Relaxed structures: P212121 KAs(010) on P-3m1 HfSe2(0001)

1 cell of KAs(010) on 6 of HfSe2(0001), with [100] along [1-100]; the film is strained by +1.6% and −2.5% in the plane and +0.5% along its normal. The learned potential PET-MAD placed the film on the substrate, for up to three pairs of terminations. DFT then relaxed up to 6 Å on each side of the interface, with the rest of the substrate held and the rest of the film rigid, and the same atoms of each slab alone.

The interface (28 As, 24 Hf, 28 K and 48 Se atoms), relaxed in r2SCAN+rVV10:
128
Lattice="0 6.5034 0 -11.2643 0 0 0 0 61.44" pbc="T T F"
Se -9.389 1.083 6.52
Se -5.635 1.083 6.52
Se -1.88 1.083 6.52
Se -7.512 4.334 6.52
Se -3.757 4.334 6.52
Se -0.003 4.334 6.52
Hf -9.391 3.245 8.075
Hf -5.636 3.245 8.075
Hf -1.881 3.245 8.075
Hf -7.514 6.497 8.075
Hf -3.759 6.497 8.075
Hf -0.004 6.497 8.075
Se -7.511 2.17 9.625
Se -3.756 2.17 9.625
Se -0.002 2.17 9.625
Se -9.389 5.422 9.625
Se -5.634 5.422 9.625
Se -1.879 5.422 9.625
Se -9.387 1.084 12.732
Se -5.632 1.084 12.732
Se -1.877 1.084 12.732
Se -7.51 4.336 12.732
Se -3.755 4.336 12.732
Se 0 4.336 12.732
Hf -7.51 0 14.287
Hf -3.755 0 14.287
Hf 0 0 14.287
Hf -9.387 3.252 14.287
Hf -5.632 3.252 14.287
Hf -1.877 3.252 14.287
Se -7.51 2.168 15.842
Se -3.755 2.168 15.842
Se 0 2.168 15.842
Se -9.387 5.419 15.842
Se -5.632 5.419 15.842
Se -1.877 5.419 15.842
Se -9.387 1.084 18.922
Se -5.632 1.084 18.922
Se -1.877 1.084 18.922
Se -7.51 4.336 18.922
Se -3.755 4.336 18.922
Se 0 4.336 18.922
Hf -7.51 0 20.477
Hf -3.755 0 20.477
Hf 0 0 20.477
Hf -9.387 3.252 20.477
Hf -5.632 3.252 20.477
Hf -1.877 3.252 20.477
Se -7.51 2.168 22.032
Se -3.755 2.168 22.032
Se 0 2.168 22.032
Se -9.387 5.419 22.032
Se -5.632 5.419 22.032
Se -1.877 5.419 22.032
Se -9.37 1.081 25.087
Se -5.624 1.099 25.124
Se -1.899 1.086 25.095
Se -7.49 4.346 25.122
Se -3.767 4.348 25.133
Se -0.005 4.33 25.097
Hf -0.007 0.016 26.603
Hf -9.38 3.244 26.632
Hf -7.495 0.024 26.654
Hf -3.756 0.025 26.676
Hf -5.629 3.26 26.694
Hf -1.884 3.252 26.654
Se -11.259 2.18 28.206
Se -9.389 5.429 28.204
Se -1.873 5.427 28.233
Se -7.525 2.182 28.259
Se -3.744 2.185 28.266
Se -5.627 5.448 28.276
K -11.212 6.445 30.632
K -7.578 4.755 30.926
As -10.444 3.299 31.69
As -8.779 1.57 32.155
As -11.176 4.797 33.542
K -3.287 5.175 33.473
K -0.733 1.527 33.825
As -9.222 6.336 33.815
As -3.727 2.027 34.723
K -8.604 3.313 34.971
K -6.431 0.418 35.272
As -5.335 3.72 35.57
As -2.747 0.483 36.407
K -1.601 3.768 36.594
K -10.57 6.469 36.936
As -4.369 5.261 37.227
As -10.007 3.173 38.085
K -4.931 1.979 38.371
K -7.22 4.736 38.698
As -8.352 1.465 38.854
As -10.93 4.731 39.786
K -0.802 1.485 39.944
K -3.078 5.219 40.264
As -9.281 6.427 40.564
As -3.644 2.007 41.414
K -8.724 3.21 41.708
K -6.437 0.45 42.029
As -5.297 3.72 42.184
As -2.709 0.448 43.121
K -1.589 3.698 43.277
K -10.57 6.469 43.602
As -4.369 5.261 43.894
As -10.007 3.173 44.751
K -4.931 1.979 45.037
K -7.22 4.736 45.365
As -8.352 1.465 45.52
As -10.93 4.731 46.452
K -0.802 1.485 46.611
K -3.078 5.219 46.931
As -9.281 6.427 47.23
As -3.644 2.007 48.081
K -8.724 3.21 48.374
K -6.437 0.45 48.695
As -5.303 3.72 48.865
As -2.725 0.453 49.786
K -1.598 3.718 49.993
K -10.548 6.401 50.205
As -4.373 5.239 50.596
As -10.019 3.001 51.347
K -4.952 1.926 51.641
K -7.331 4.732 51.919
As -8.355 1.367 52.221
As -10.995 4.599 52.952
K -0.95 1.207 53.091
As -9.369 6.27 53.891
K -9.103 2.963 54.963

The strained slab of P212121 KAs(010) alone (28 As and 28 K atoms), relaxed in r2SCAN+rVV10:
56
Lattice="0 6.5034 0 -11.2643 0 0 0 0 38.4" pbc="T T F"
K -10.185 6.248 6.908
As -9.925 3.053 7.948
K -7.072 4.481 8.806
As -8.289 1.383 8.88
As -10.938 4.651 9.627
K -0.698 1.509 9.926
K -3.02 5.189 10.223
As -9.278 6.299 10.499
As -3.647 2.021 11.25
K -8.742 3.173 11.645
K -6.421 0.497 11.867
As -5.3 3.746 12.046
As -2.719 0.499 12.981
K -1.591 3.722 13.167
K -10.578 6.492 13.476
As -4.377 5.283 13.768
As -10.015 3.195 14.626
K -4.939 2.002 14.912
K -7.228 4.758 15.239
As -8.36 1.487 15.395
As -10.938 4.753 16.326
K -0.811 1.507 16.485
K -3.086 5.241 16.805
As -9.289 6.449 17.105
As -3.652 2.029 17.955
K -8.733 3.232 18.248
K -6.445 0.472 18.57
As -5.305 3.743 18.725
As -2.718 0.47 19.662
K -1.597 3.721 19.818
K -10.578 6.492 20.143
As -4.377 5.283 20.434
As -10.015 3.195 21.292
K -4.939 2.002 21.578
K -7.228 4.758 21.905
As -8.36 1.487 22.061
As -10.938 4.753 22.993
K -0.811 1.507 23.152
K -3.086 5.241 23.471
As -9.289 6.449 23.771
As -3.652 2.029 24.622
K -8.733 3.232 24.915
K -6.445 0.472 25.236
As -5.311 3.742 25.406
As -2.734 0.475 26.327
K -1.606 3.741 26.534
K -10.556 6.424 26.745
As -4.381 5.262 27.137
As -10.027 3.023 27.888
K -4.96 1.949 28.181
K -7.339 4.755 28.46
As -8.364 1.39 28.761
As -11.003 4.622 29.492
K -0.958 1.229 29.632
As -9.377 6.293 30.432
K -9.112 2.985 31.504
